Relaxed structures from a DFT study of the reaction O-Hf(C5H5)(NMe2)2* + H → O-Hf(C5H5)(NMe2)(NMeCH2)* + H2 (hydrogen abstraction by a radical; following O-H* + HfCp(NMe2)3 → O-Hf(C5H5)(NMe2)2* + HNMe2; the grafted Hf is bonded to one O of the surface) on α-cristobalite SiO2(101) with 4.9 single silanols per nm²

They can include metastable forms and reference structures, such as a clean host or a free molecule. Learned potentials proposed many of the starting structures, and made any amorphous part.

A slab (C9H32HfN2O64Si32), relaxed in r2SCAN+rVV10 with the first 40 atoms held:
140
Lattice="12.8567 0 0 -2.0524 12.6918 0 0 0 25" pbc="T T F"
H 7.08 2.814 6
H 3.353 5.987 6
H -0.375 9.16 6
H 8.755 12.333 6
H 1.73 0.184 6.474
H 10.859 3.357 6.474
H 7.132 6.53 6.474
H 3.405 9.703 6.474
O 5.86 1.102 7.332
O 2.133 4.275 7.332
O 11.262 7.448 7.332
O 7.535 10.621 7.332
Si 6.589 2.542 7.355
Si 2.862 5.715 7.355
Si -0.866 8.888 7.355
Si 8.264 12.061 7.355
Si 2.254 0.295 7.843
O 9.267 0.518 7.774
Si 11.383 3.467 7.843
O 5.539 3.691 7.774
Si 7.656 6.64 7.843
O 1.812 6.864 7.774
Si 3.929 9.813 7.843
O 10.941 10.037 7.774
O 0 2.816 7.898
O 9.129 5.989 7.898
O 5.402 9.162 7.898
O 1.675 12.335 7.898
Si 5.232 0.017 8.345
O 2.383 1.84 8.29
Si 1.505 3.19 8.345
O 11.512 5.013 8.29
Si 10.634 6.363 8.345
O 7.785 8.186 8.29
Si 6.907 9.536 8.345
O 4.058 11.358 8.29
O 7.806 2.577 8.414
O 4.078 5.75 8.414
O 0.351 8.923 8.414
O 9.481 12.096 8.414
Si 10.777 11.238 8.846
Si 9.109 1.721 8.852
O 10.408 2.68 8.862
Si 5.376 4.888 8.855
O 6.679 5.845 8.865
Si 1.651 8.066 8.855
O 2.954 9.02 8.863
O -0.775 12.191 8.865
O 5.238 0.647 9.839
O 1.511 3.865 9.801
O 10.67 7.006 9.823
O 6.927 10.169 9.827
O 5.182 4.287 10.345
O 10.543 10.658 10.335
O 8.955 1.152 10.355
O 1.468 7.507 10.363
O 0.128 2.161 11.242
Si 0.866 3.604 11.245
O 9.196 5.349 11.222
O 1.74 11.68 11.246
Si 4.598 0.394 11.303
Si 9.989 6.76 11.257
O 5.479 8.52 11.268
Si 6.266 9.937 11.278
O -0.179 4.785 11.598
O 8.975 7.969 11.589
O 5.264 11.153 11.608
O 3.592 1.603 11.689
Si 9.427 1.374 11.889
Si 5.666 4.507 11.877
Si 1.934 7.712 11.903
Si 11.058 10.849 11.854
O -0.337 10.203 12.035
O 7.144 3.906 12.122
O 10.904 0.782 12.167
O 5.779 6.078 12.212
O 3.403 7.1 12.159
O -1.658 12.41 12.249
O 9.537 2.944 12.261
O 2.062 3.678 12.319
O 2.03 9.27 12.317
O 5.76 0.369 12.431
Si 12.462 1.123 12.381
Si 8.683 4.308 12.36
O 11.139 6.772 12.398
Si 4.96 7.457 12.382
O 7.439 9.95 12.391
Si 1.183 10.651 12.371
Si -0.392 5.911 12.743
Si 8.751 9.082 12.746
O 8.368 0.6 12.823
Si 3.328 2.779 12.776
O 0.876 6.91 12.838
O 10.025 10.079 12.84
Si 5.073 12.255 12.785
O 4.639 3.73 12.863
O -0.108 1.786 13.844
O 8.893 5.011 13.821
O 1.334 11.353 13.804
O 5.191 8.059 13.87
H 0.837 1.872 14.071
H 6.099 8.27 14.125
O 2.805 2.206 14.193
H 9.796 4.973 14.163
O -0.726 5.19 14.169
H 8.683 7.413 14.237
O 8.435 8.343 14.163
O 5.024 11.578 14.247
H -0.359 4.311 14.31
H 4.242 11.133 14.618
H 3.29 1.629 14.848
H -1.718 11.399 14.798
H 2.156 8.938 15.109
H 5.785 0.48 15.153
H 5.397 2.197 15.307
H 3.825 8.702 15.596
H -0.534 9.153 15.658
C -1.174 11.284 15.723
C 5.367 1.228 15.824
Hf 1.334 11.649 15.75
C 2.865 9.108 15.926
N 4 0.883 16.232
C -0.549 10.1 16.18
N 2.966 10.531 16.239
H 0.756 0.621 16.602
H 6.031 1.298 16.695
C -0.946 12.294 16.678
H 3.622 2.883 16.792
H 2.525 8.528 16.797
H 4.922 10.471 17.027
C 3.537 1.868 17.202
C 3.906 10.768 17.318
C 0.054 10.376 17.434
H 2.497 1.703 17.473
H 3.932 11.826 17.583
C -0.186 11.736 17.739
H 0.605 9.675 18.042
H 4.144 1.832 18.115
H 3.638 10.195 18.218
H 0.156 12.256 18.621

A slab (C9H32HfN2O64Si32), relaxed in r2SCAN+rVV10 with the first 40 atoms held:
140
Lattice="12.8567 0 0 -2.0524 12.6918 0 0 0 25" pbc="T T F"
H 7.08 2.814 6
H 3.353 5.987 6
H -0.375 9.16 6
H 8.755 12.333 6
H 1.73 0.184 6.474
H 10.859 3.357 6.474
H 7.132 6.53 6.474
H 3.405 9.703 6.474
O 5.86 1.102 7.332
O 2.133 4.275 7.332
O 11.262 7.448 7.332
O 7.535 10.621 7.332
Si 6.589 2.542 7.355
Si 2.862 5.715 7.355
Si -0.866 8.888 7.355
Si 8.264 12.061 7.355
Si 2.254 0.295 7.843
O 9.267 0.518 7.774
Si 11.383 3.467 7.843
O 5.539 3.691 7.774
Si 7.656 6.64 7.843
O 1.812 6.864 7.774
Si 3.929 9.813 7.843
O 10.941 10.037 7.774
O 0 2.816 7.898
O 9.129 5.989 7.898
O 5.402 9.162 7.898
O 1.675 12.335 7.898
Si 5.232 0.017 8.345
O 2.383 1.84 8.29
Si 1.505 3.19 8.345
O 11.512 5.013 8.29
Si 10.634 6.363 8.345
O 7.785 8.186 8.29
Si 6.907 9.536 8.345
O 4.058 11.358 8.29
O 7.806 2.577 8.414
O 4.078 5.75 8.414
O 0.351 8.923 8.414
O 9.481 12.096 8.414
Si 9.107 1.721 8.849
O 10.407 2.678 8.862
Si 5.378 4.89 8.851
O 6.679 5.848 8.863
Si 1.65 8.065 8.853
O 2.953 9.019 8.864
Si 10.782 11.238 8.855
O -0.775 12.196 8.863
O 5.247 0.669 9.815
O 1.529 3.833 9.824
O 10.649 7.005 9.824
O 6.893 10.171 9.831
O 8.928 1.148 10.345
O 5.195 4.293 10.342
O 1.45 7.489 10.35
O 10.608 10.672 10.361
O 0.05 2.188 11.236
O 9.15 5.384 11.248
O 1.743 11.698 11.241
Si 4.574 0.429 11.255
Si 0.845 3.6 11.26
Si 9.965 6.784 11.263
O 5.446 8.554 11.311
Si 6.231 9.972 11.29
O 3.54 1.632 11.572
O -0.167 4.815 11.584
O 8.97 8.01 11.593
O 5.233 11.192 11.627
Si 9.387 1.389 11.878
Si 5.652 4.525 11.879
Si 1.921 7.699 11.887
Si 11.07 10.896 11.9
O 3.384 7.073 12.135
O 10.853 0.772 12.157
O 9.521 2.962 12.228
O 7.121 3.918 12.165
O 5.768 6.096 12.213
O -0.316 10.298 12.179
O 2.045 9.266 12.255
O -1.68 12.465 12.267
O 5.727 0.477 12.379
Si 12.4 1.151 12.379
O 1.995 3.608 12.401
Si 8.665 4.321 12.378
O 11.122 6.785 12.395
Si 4.926 7.463 12.397
O 7.42 9.996 12.39
Si 1.241 10.657 12.385
Si 3.324 2.744 12.73
Si -0.408 5.925 12.74
Si 8.734 9.128 12.743
O 8.32 0.644 12.824
O 4.588 3.748 12.823
O 0.857 6.928 12.836
O 10.009 10.118 12.845
Si 5.002 12.316 12.783
O -0.223 1.839 13.842
O 1.511 11.334 13.847
O 8.902 4.983 13.851
O 5.108 8.04 13.902
O 3.001 2.004 14.149
O -0.757 5.185 14.15
H 2.436 11.321 14.136
H 0.684 1.791 14.177
H 9.815 4.957 14.17
H 6.015 8.235 14.17
O 8.386 8.403 14.162
O 4.733 11.663 14.211
H 3.37 1.121 14.278
H -0.385 4.308 14.293
H 8.73 7.514 14.303
H 8.477 12.111 14.593
H 7.325 1.762 14.899
H 5.673 2.397 14.951
H 7.507 10.79 15.243
H 10.198 1.722 15.514
C 8.006 11.729 15.511
C 6.527 2.098 15.571
H 3.488 9.357 15.752
H 6.902 2.996 16.08
Hf 5.141 12.061 16.143
N 7.062 12.687 16.057
H 8.806 11.482 16.224
C 9.754 1.243 16.401
N 6.16 1.058 16.532
H 6.047 9.079 16.468
C 3.959 9.856 16.585
H 9.036 1.935 16.842
H 4.245 1.875 16.867
C 5.321 9.718 16.951
H 10.569 1.093 17.125
C 5.129 1.536 17.425
H 2.339 11.117 17.434
C 3.365 10.782 17.466
H 5.482 2.394 18.015
H 4.818 0.755 18.116
C 5.566 10.549 18.071
C 4.359 11.219 18.38
H 6.509 10.665 18.583
H 4.223 11.935 19.177

A slab (C9H32HfN2O64Si32), relaxed in r2SCAN+rVV10 with the first 40 atoms held:
140
Lattice="12.8567 0 0 -2.0524 12.6918 0 0 0 25" pbc="T T F"
H 7.08 2.814 6
H 3.353 5.987 6
H -0.375 9.16 6
H 8.755 12.333 6
H 1.73 0.184 6.474
H 10.859 3.357 6.474
H 7.132 6.53 6.474
H 3.405 9.703 6.474
O 5.86 1.102 7.332
O 2.133 4.275 7.332
O 11.262 7.448 7.332
O 7.535 10.621 7.332
Si 6.589 2.542 7.355
Si 2.862 5.715 7.355
Si -0.866 8.888 7.355
Si 8.264 12.061 7.355
Si 2.254 0.295 7.843
O 9.267 0.518 7.774
Si 11.383 3.467 7.843
O 5.539 3.691 7.774
Si 7.656 6.64 7.843
O 1.812 6.864 7.774
Si 3.929 9.813 7.843
O 10.941 10.037 7.774
O 0 2.816 7.898
O 9.129 5.989 7.898
O 5.402 9.162 7.898
O 1.675 12.335 7.898
Si 5.232 0.017 8.345
O 2.383 1.84 8.29
Si 1.505 3.19 8.345
O 11.512 5.013 8.29
Si 10.634 6.363 8.345
O 7.785 8.186 8.29
Si 6.907 9.536 8.345
O 4.058 11.358 8.29
O 7.806 2.577 8.414
O 4.078 5.75 8.414
O 0.351 8.923 8.414
O 9.481 12.096 8.414
Si 5.375 4.888 8.85
Si 9.104 1.719 8.853
O 10.407 2.674 8.862
O 6.678 5.844 8.865
Si 1.655 8.066 8.857
O 2.951 9.026 8.862
Si 10.78 11.24 8.851
O -0.773 12.194 8.864
O 5.273 0.695 9.802
O 1.524 3.833 9.824
O 10.653 6.988 9.83
O 6.886 10.167 9.831
O 5.154 4.278 10.328
O 8.919 1.143 10.352
O 1.506 7.509 10.371
O 10.588 10.686 10.357
Si 4.574 0.444 11.222
O 0.013 2.222 11.243
O 1.753 11.706 11.161
Si 0.837 3.618 11.262
O 9.147 5.41 11.305
Si 9.972 6.803 11.279
O 5.434 8.568 11.343
Si 6.245 9.969 11.299
O 3.526 1.63 11.54
O -0.144 4.854 11.59
O 8.998 8.058 11.559
O 5.248 11.198 11.638
Si 9.369 1.396 11.889
Si 5.633 4.506 11.857
Si 1.948 7.74 11.916
Si 11.058 10.925 11.888
O 7.098 3.878 12.088
O -0.321 10.326 12.134
O 10.832 0.773 12.174
O 9.504 2.969 12.218
O 5.752 6.076 12.178
O -1.682 12.497 12.25
O 3.404 7.141 12.256
O 2.049 9.318 12.27
Si 1.226 10.7 12.319
O 5.705 0.469 12.371
Si 12.376 1.172 12.38
O 1.99 3.598 12.399
Si 8.622 4.316 12.385
O 11.135 6.803 12.404
O 7.44 9.997 12.387
Si 4.98 7.467 12.452
Si 3.317 2.728 12.716
Si 8.767 9.141 12.747
O 4.58 3.731 12.821
Si -0.387 5.959 12.755
O 0.862 6.986 12.847
Si 4.991 12.326 12.776
O 8.301 0.653 12.85
O 10.027 10.152 12.857
O -0.247 1.852 13.848
O 1.467 11.46 13.759
O 8.719 4.907 13.89
O 5.455 7.935 13.917
H 2.407 11.579 13.969
H 3.17 0.984 14.097
O 3.02 1.939 14.117
H 0.667 1.851 14.164
H -0.467 4.28 14.234
O -0.663 5.221 14.176
H 9.567 5.25 14.191
O 8.591 8.401 14.176
O 4.661 11.65 14.192
H 7.738 7.961 14.294
H 5.02 8.533 14.593
H 6.802 10.19 15.044
H 2.494 9.349 15.163
H 8.051 11.427 15.153
H 3.049 7.685 15.346
H 5.019 1.124 15.754
C 3.032 8.671 15.831
C 7.43 10.748 15.754
N 4.388 9.153 16.086
Hf 4.728 11.215 16.129
H 8.083 10.009 16.231
H 1.613 11.549 16.279
H 5.154 7.234 16.541
C 5.222 0.431 16.558
N 6.618 11.466 16.73
H 2.448 8.571 16.757
C 2.458 11.928 16.835
C 5.094 8.238 16.979
H 10.127 0.232 17.156
H 6.112 8.589 17.158
C 6.256 0.554 17.513
H 6.985 1.349 17.554
C 7.437 12.192 17.669
H 4.587 8.148 17.95
C 3.048 11.322 17.971
H 8.1 11.512 18.22
H 8.873 0.033 18.391
H 2.736 10.394 18.427
C 4.126 12.133 18.387
H 4.787 11.927 19.215

A slab (C9H32HfN2O64Si32), relaxed in r2SCAN+rVV10 with the first 40 atoms held:
140
Lattice="12.8567 0 0 -2.0524 12.6918 0 0 0 25" pbc="T T F"
H 7.08 2.814 6
H 3.353 5.987 6
H -0.375 9.16 6
H 8.755 12.333 6
H 1.73 0.184 6.474
H 10.859 3.357 6.474
H 7.132 6.53 6.474
H 3.405 9.703 6.474
O 5.86 1.102 7.332
O 2.133 4.275 7.332
O 11.262 7.448 7.332
O 7.535 10.621 7.332
Si 6.589 2.542 7.355
Si 2.862 5.715 7.355
Si -0.866 8.888 7.355
Si 8.264 12.061 7.355
Si 2.254 0.294 7.843
O 9.266 0.518 7.774
Si 11.383 3.467 7.843
O 5.539 3.691 7.774
Si 7.656 6.64 7.843
O 1.812 6.864 7.774
Si 3.929 9.813 7.843
O 10.942 10.037 7.774
O 0 2.816 7.898
O 9.129 5.989 7.898
O 5.402 9.162 7.898
O 1.675 12.335 7.898
Si 5.232 0.017 8.345
O 2.383 1.84 8.29
Si 1.505 3.19 8.345
O 11.512 5.013 8.29
Si 10.634 6.363 8.345
O 7.785 8.186 8.29
Si 6.907 9.536 8.345
O 4.058 11.358 8.29
O 7.806 2.577 8.414
O 4.078 5.75 8.414
O 0.351 8.923 8.414
O 9.48 12.096 8.414
Si 9.108 1.721 8.851
O 10.408 2.678 8.864
Si 5.376 4.891 8.86
O 6.68 5.846 8.864
Si 1.649 8.064 8.853
O 2.954 9.017 8.865
Si 10.777 11.238 8.85
O -0.774 12.19 8.865
O 5.222 0.625 9.847
O 1.536 3.872 9.799
O 10.663 7.005 9.823
O 6.955 10.168 9.824
O 10.552 10.669 10.345
O 8.937 1.156 10.355
O 5.186 4.335 10.37
O 1.443 7.489 10.35
O 0.137 2.148 11.176
Si 0.877 3.591 11.234
O 9.184 5.353 11.228
O 5.475 8.506 11.224
Si 4.603 0.396 11.324
Si 9.988 6.759 11.261
Si 6.27 9.92 11.255
O 1.755 11.679 11.344
O -0.185 4.76 11.58
O 8.982 7.974 11.6
O 5.261 11.14 11.56
O 3.604 1.61 11.696
Si 9.422 1.379 11.885
Si 5.65 4.532 11.913
Si 1.912 7.683 11.888
Si 11.059 10.866 11.869
O 10.904 0.794 12.134
O 3.394 7.081 12.112
O -0.342 10.211 12.062
O 7.129 3.933 12.154
Si 12.461 1.146 12.341
O 9.514 2.945 12.267
O 2.045 3.644 12.339
O 5.769 6.101 12.3
O 2.023 9.233 12.306
O -1.658 12.431 12.254
O 5.802 0.407 12.415
Si 8.675 4.318 12.374
O 11.143 6.756 12.395
Si 4.932 7.478 12.359
O 7.413 9.931 12.399
Si 1.185 10.615 12.434
Si -0.398 5.876 12.736
Si 5.085 12.245 12.735
O 8.384 0.578 12.827
Si 3.325 2.761 12.808
O 0.877 6.867 12.833
Si 8.748 9.088 12.753
O 10.003 10.105 12.841
O 4.616 3.746 12.878
O -0.137 1.885 13.775
O 8.91 5.018 13.832
O 5.108 8.21 13.814
O 1.335 11.21 13.909
H 0.799 1.962 14.037
O -0.738 5.135 14.149
H 4.862 10.513 14.101
O 2.829 2.16 14.214
H -0.434 4.224 14.24
H 9.82 4.978 14.159
H 6.002 8.198 14.181
O 8.437 8.353 14.174
O 4.947 11.473 14.158
H 8.724 7.437 14.262
H 1.374 0.022 14.916
H 3.258 1.498 14.861
H 10.748 11.685 14.904
H 3.061 8.844 15.21
H 5.719 0.478 15.337
C -1.369 12.157 15.562
H 5.273 2.136 15.765
Hf 1.289 11.338 15.881
C 5.198 1.085 16.079
C 2.759 9.356 16.113
H 0.162 0.203 16.187
N 3.799 0.675 16.194
H 4.336 10.916 16.352
N -0.654 11.172 16.362
H 10.545 9.885 16.459
H 0.88 8.306 16.683
C 3.44 10.44 16.72
C 1.614 9.071 16.894
H 5.732 0.988 17.035
H 3.156 2.529 16.984
C -1.575 10.36 17.12
C 3.127 1.459 17.227
H 2.082 1.16 17.318
H -1.052 9.574 17.661
H 10.722 10.964 17.848
C 2.719 10.818 17.878
C 1.593 9.975 17.985
H 3.606 1.329 18.208
H 2.978 11.624 18.549
H 0.84 10.027 18.755

A slab (C9H31HfN2O64Si32, net moment 1 μB), relaxed in r2SCAN+rVV10 with the first 40 atoms held:
139
Lattice="12.8567 0 0 -2.0524 12.6918 0 0 0 27.5" pbc="T T F"
H 7.08 2.814 6
H 3.353 5.987 6
H -0.375 9.16 6
H 8.755 12.333 6
H 1.73 0.184 6.474
H 10.859 3.357 6.474
H 7.132 6.53 6.474
H 3.405 9.703 6.474
O 5.86 1.102 7.332
O 2.133 4.275 7.332
O 11.262 7.448 7.332
O 7.535 10.621 7.332
Si 6.589 2.542 7.355
Si 2.862 5.715 7.355
Si -0.866 8.888 7.355
Si 8.264 12.061 7.355
Si 2.254 0.294 7.843
O 9.266 0.518 7.774
Si 11.383 3.467 7.843
O 5.539 3.691 7.774
Si 7.656 6.64 7.843
O 1.812 6.864 7.774
Si 3.929 9.813 7.843
O 10.942 10.037 7.774
O 0 2.816 7.898
O 9.129 5.989 7.898
O 5.402 9.162 7.898
O 1.675 12.335 7.898
Si 5.232 0.017 8.345
O 2.383 1.84 8.29
Si 1.505 3.19 8.345
O 11.512 5.013 8.29
Si 10.634 6.363 8.345
O 7.785 8.186 8.29
Si 6.907 9.536 8.345
O 4.058 11.358 8.29
O 7.806 2.577 8.414
O 4.078 5.75 8.414
O 0.351 8.923 8.414
O 9.48 12.096 8.414
Si 9.108 1.721 8.851
O 10.408 2.678 8.864
Si 5.376 4.891 8.86
O 6.68 5.845 8.864
Si 1.649 8.064 8.853
O 2.953 9.017 8.865
Si 10.777 11.238 8.852
O -0.774 12.189 8.865
O 5.225 0.628 9.846
O 1.538 3.874 9.797
O 10.666 7.004 9.824
O 6.952 10.166 9.826
O 1.443 7.483 10.348
O 10.547 10.672 10.347
O 8.935 1.156 10.354
O 5.183 4.333 10.369
O 0.141 2.141 11.163
Si 0.879 3.585 11.231
O 9.187 5.347 11.224
O 5.481 8.497 11.223
Si 4.607 0.388 11.323
Si 9.993 6.753 11.261
Si 6.273 9.913 11.259
O 1.762 11.669 11.324
O -0.183 4.752 11.582
O 8.986 7.966 11.601
O 5.263 11.128 11.576
O 3.604 1.595 11.706
Si 9.423 1.377 11.883
Si 5.65 4.524 11.911
Si 1.914 7.675 11.884
Si 11.058 10.866 11.871
O -0.342 10.206 12.045
O 10.906 0.792 12.127
O 7.131 3.926 12.146
O 3.396 7.075 12.109
Si 12.463 1.145 12.333
O 9.517 2.943 12.269
O 2.048 3.636 12.335
O 5.77 6.092 12.302
O 2.024 9.227 12.298
O -1.656 12.43 12.255
O 5.802 0.394 12.418
Si 8.675 4.314 12.371
O 11.147 6.748 12.396
Si 4.934 7.47 12.357
O 7.418 9.92 12.402
Si 1.185 10.608 12.41
Si -0.394 5.868 12.737
Si 5.089 12.24 12.745
O 8.386 0.577 12.826
Si 3.325 2.754 12.81
O 0.88 6.861 12.832
Si 8.755 9.08 12.754
O 10.007 10.101 12.844
O 4.619 3.736 12.877
O -0.14 1.902 13.758
O 8.904 5.02 13.827
O 5.111 8.201 13.813
O 1.333 11.212 13.883
H 0.796 1.971 14.023
H 4.88 10.523 14.134
O 2.824 2.167 14.222
H -0.437 4.214 14.239
H 9.81 4.972 14.163
O -0.729 5.131 14.153
H 8.718 7.418 14.248
H 6.003 8.184 14.184
O 8.456 8.344 14.178
O 4.957 11.484 14.178
H 3.228 1.487 14.857
H 3.125 8.935 15.109
H 10.484 11.971 15.132
H 1.207 0.332 15.351
H 5.652 0.468 15.352
C -1.405 12.129 15.595
H 5.199 2.107 15.842
Hf 1.222 11.305 15.841
C 2.753 9.374 16.023
H 10.516 9.746 15.972
C 5.129 1.045 16.116
N 3.731 0.625 16.215
N -0.783 11.126 16.285
H 0.9 8.205 16.411
H 4.25 10.968 16.46
C 1.579 8.989 16.713
C 3.354 10.437 16.743
C 11.177 10.091 16.775
H 3.051 2.453 17.036
H 5.662 0.913 17.069
H -1.119 9.239 17.149
C 3.05 1.379 17.265
H 2.012 1.057 17.364
H 10.548 10.481 17.582
C 1.458 9.813 17.861
C 2.553 10.704 17.879
H 3.545 1.249 18.238
H 0.657 9.786 18.583
H 2.736 11.473 18.616

A slab (C9H31HfN2O64Si32, net moment 1 μB), relaxed in r2SCAN+rVV10 with the first 40 atoms held:
139
Lattice="12.8567 0 0 -2.0524 12.6918 0 0 0 27.5" pbc="T T F"
H 7.08 2.814 6
H 3.353 5.987 6
H -0.375 9.16 6
H 8.755 12.333 6
H 1.73 0.184 6.474
H 10.859 3.357 6.474
H 7.132 6.53 6.474
H 3.405 9.703 6.474
O 5.86 1.102 7.332
O 2.133 4.275 7.332
O 11.262 7.448 7.332
O 7.535 10.621 7.332
Si 6.589 2.542 7.355
Si 2.862 5.715 7.355
Si -0.866 8.888 7.355
Si 8.264 12.061 7.355
Si 2.254 0.294 7.843
O 9.266 0.518 7.774
Si 11.383 3.467 7.843
O 5.539 3.691 7.774
Si 7.656 6.64 7.843
O 1.812 6.864 7.774
Si 3.929 9.813 7.843
O 10.942 10.037 7.774
O 0 2.816 7.898
O 9.129 5.989 7.898
O 5.402 9.162 7.898
O 1.675 12.335 7.898
Si 5.232 0.017 8.345
O 2.383 1.84 8.29
Si 1.505 3.19 8.345
O 11.512 5.013 8.29
Si 10.634 6.363 8.345
O 7.785 8.186 8.29
Si 6.907 9.536 8.345
O 4.058 11.358 8.29
O 7.806 2.577 8.414
O 4.078 5.75 8.414
O 0.351 8.923 8.414
O 9.48 12.096 8.414
Si 9.107 1.72 8.853
O 10.408 2.677 8.863
Si 5.377 4.893 8.855
O 6.68 5.847 8.864
Si 1.649 8.067 8.851
O 2.954 9.018 8.864
Si 10.778 11.238 8.853
O -0.775 12.192 8.864
O 5.259 0.612 9.844
O 1.522 3.841 9.818
O 10.661 7.006 9.822
O 6.92 10.178 9.825
O 1.439 7.499 10.348
O 10.566 10.668 10.348
O 8.933 1.156 10.357
O 5.187 4.331 10.36
O 0.102 2.141 11.228
O 9.18 5.345 11.214
O 5.451 8.522 11.231
Si 4.603 0.392 11.3
Si 0.85 3.577 11.253
Si 9.973 6.757 11.253
Si 6.246 9.936 11.268
O 1.725 11.695 11.335
O 3.61 1.641 11.583
O -0.195 4.76 11.595
O 8.956 7.962 11.584
O 5.238 11.147 11.615
Si 9.399 1.378 11.893
Si 5.653 4.547 11.897
Si 1.905 7.704 11.883
Si 11.053 10.851 11.882
O 3.379 7.084 12.11
O -0.343 10.217 12.097
O 10.872 0.775 12.157
O 7.124 3.938 12.152
O 9.51 2.947 12.267
O 5.763 6.113 12.277
O 2.018 9.255 12.304
O -1.678 12.415 12.279
O 5.758 0.413 12.435
Si 12.427 1.118 12.378
O 2.018 3.622 12.372
Si 8.672 4.32 12.37
O 11.124 6.758 12.392
Si 4.918 7.486 12.362
O 7.405 9.93 12.395
Si 1.183 10.642 12.455
Si 3.34 2.758 12.719
Si -0.412 5.891 12.736
Si 8.728 9.072 12.745
O 8.342 0.608 12.835
O 4.6 3.763 12.847
O 0.859 6.884 12.814
O 9.992 10.077 12.83
Si 5.051 12.262 12.784
O -0.172 1.818 13.832
O 8.901 5.032 13.821
O 5.073 8.186 13.826
O 1.36 11.266 13.918
H 0.757 1.831 14.109
O 2.958 2.007 14.118
H 3.342 1.131 14.248
H 9.804 4.987 14.166
O -0.741 5.173 14.163
H 8.69 7.411 14.246
H 5.961 8.228 14.203
O 8.423 8.334 14.163
O 4.931 11.561 14.238
H -0.413 4.276 14.289
H 4.693 10.628 14.275
H 2.74 7.758 14.722
H 1.124 8.475 14.878
H 10.564 10.734 15.289
H -1.102 12.028 15.301
C 2.001 8.13 15.435
H 5.113 0.924 15.463
Hf 1.425 10.894 15.906
C -1.503 11.197 15.894
H 1.673 7.299 16.068
N 2.567 9.213 16.246
N -0.462 10.239 16.224
C 4.689 0.389 16.3
H 11.127 8.561 16.345
H 2.607 1.187 16.453
C 3.371 0.515 16.815
H 10.884 11.627 16.793
H 4.032 7.824 16.884
C -0.987 9.105 16.948
H 4.328 11.789 16.903
C 3.659 8.836 16.963
C 3.317 12.122 17.076
H -0.188 8.411 17.212
H 4.16 9.554 17.593
H -1.488 9.411 17.879
C 1.198 12.335 17.925
C 2.428 11.66 18.08
H 0.313 12.196 18.526
H 2.643 10.903 18.82

A slab (C9H31HfN2O64Si32, net moment 1 μB), relaxed in r2SCAN+rVV10 with the first 40 atoms held:
139
Lattice="12.8567 0 0 -2.0524 12.6918 0 0 0 27.5" pbc="T T F"
H 7.08 2.814 6
H 3.353 5.987 6
H -0.375 9.16 6
H 8.755 12.333 6
H 1.73 0.184 6.474
H 10.859 3.357 6.474
H 7.132 6.53 6.474
H 3.405 9.703 6.474
O 5.86 1.102 7.332
O 2.133 4.275 7.332
O 11.262 7.448 7.332
O 7.535 10.621 7.332
Si 6.589 2.542 7.355
Si 2.862 5.715 7.355
Si -0.866 8.888 7.355
Si 8.264 12.061 7.355
Si 2.254 0.294 7.843
O 9.266 0.518 7.774
Si 11.383 3.467 7.843
O 5.539 3.691 7.774
Si 7.656 6.64 7.843
O 1.812 6.864 7.774
Si 3.929 9.813 7.843
O 10.942 10.037 7.774
O 0 2.816 7.898
O 9.129 5.989 7.898
O 5.402 9.162 7.898
O 1.675 12.335 7.898
Si 5.232 0.017 8.345
O 2.383 1.84 8.29
Si 1.505 3.19 8.345
O 11.512 5.013 8.29
Si 10.634 6.363 8.345
O 7.785 8.186 8.29
Si 6.907 9.536 8.345
O 4.058 11.358 8.29
O 7.806 2.577 8.414
O 4.078 5.75 8.414
O 0.351 8.923 8.414
O 9.48 12.096 8.414
Si 9.108 1.721 8.851
O 10.408 2.678 8.864
Si 5.376 4.891 8.86
O 6.68 5.845 8.864
Si 1.649 8.064 8.853
O 2.953 9.018 8.865
Si 10.777 11.238 8.852
O -0.774 12.189 8.865
O 5.225 0.627 9.846
O 1.537 3.875 9.797
O 10.665 7.004 9.824
O 6.952 10.167 9.825
O 1.443 7.482 10.347
O 10.55 10.674 10.348
O 8.935 1.157 10.354
O 5.184 4.333 10.369
O 0.139 2.144 11.163
Si 0.877 3.587 11.23
O 9.183 5.351 11.225
O 5.476 8.501 11.224
Si 4.605 0.391 11.323
Si 9.99 6.756 11.26
Si 6.271 9.916 11.258
O 1.758 11.673 11.328
O -0.185 4.755 11.58
O 8.986 7.971 11.599
O 5.262 11.133 11.573
O 3.604 1.601 11.701
Si 9.422 1.379 11.883
Si 5.649 4.527 11.911
Si 1.913 7.675 11.884
Si 11.057 10.87 11.874
O 10.904 0.795 12.128
O 7.129 3.929 12.149
O 3.394 7.076 12.111
O -0.343 10.211 12.054
Si 12.461 1.149 12.334
O 9.515 2.946 12.267
O 2.046 3.64 12.334
O 5.77 6.096 12.3
O 2.023 9.228 12.295
O -1.658 12.434 12.259
O 5.8 0.398 12.419
Si 8.674 4.317 12.371
O 11.144 6.75 12.395
Si 4.932 7.472 12.358
O 7.415 9.923 12.402
Si 1.185 10.61 12.414
Si -0.397 5.87 12.736
Si 5.087 12.243 12.744
O 8.384 0.581 12.826
Si 3.324 2.757 12.807
O 0.877 6.863 12.831
Si 8.752 9.084 12.753
O 10.004 10.105 12.845
O 4.617 3.74 12.877
O -0.143 1.909 13.758
O 8.905 5.022 13.828
O 5.11 8.202 13.814
O 1.342 11.207 13.889
H 0.792 1.982 14.023
O -0.734 5.13 14.15
H 4.87 10.525 14.128
O 2.822 2.167 14.218
H -0.446 4.212 14.233
H 9.812 4.975 14.162
H 8.717 7.42 14.247
H 6.004 8.189 14.181
O 8.45 8.345 14.175
O 4.956 11.485 14.175
H 3.231 1.489 14.854
H 3.13 8.918 15.146
H 10.482 11.956 15.154
H 1.229 0.296 15.269
H 5.664 0.482 15.351
C -1.394 12.124 15.587
H 5.201 2.122 15.826
Hf 1.243 11.309 15.847
C 5.136 1.062 16.109
C 2.766 9.376 16.054
H 10.529 9.756 16.05
N 3.74 0.635 16.206
N -0.76 11.139 16.293
H 0.91 8.224 16.476
H 4.274 10.97 16.451
C 1.595 9.01 16.759
C 11.205 10.124 16.831
C 3.378 10.449 16.751
H 3.056 2.465 17.019
H 5.666 0.941 17.064
C 3.051 1.392 17.25
H -1.088 9.281 17.222
H 2.011 1.071 17.338
H 10.591 10.542 17.636
C 1.487 9.855 17.893
C 2.587 10.74 17.888
H 3.537 1.262 18.227
H 0.691 9.844 18.622
H 2.779 11.521 18.609
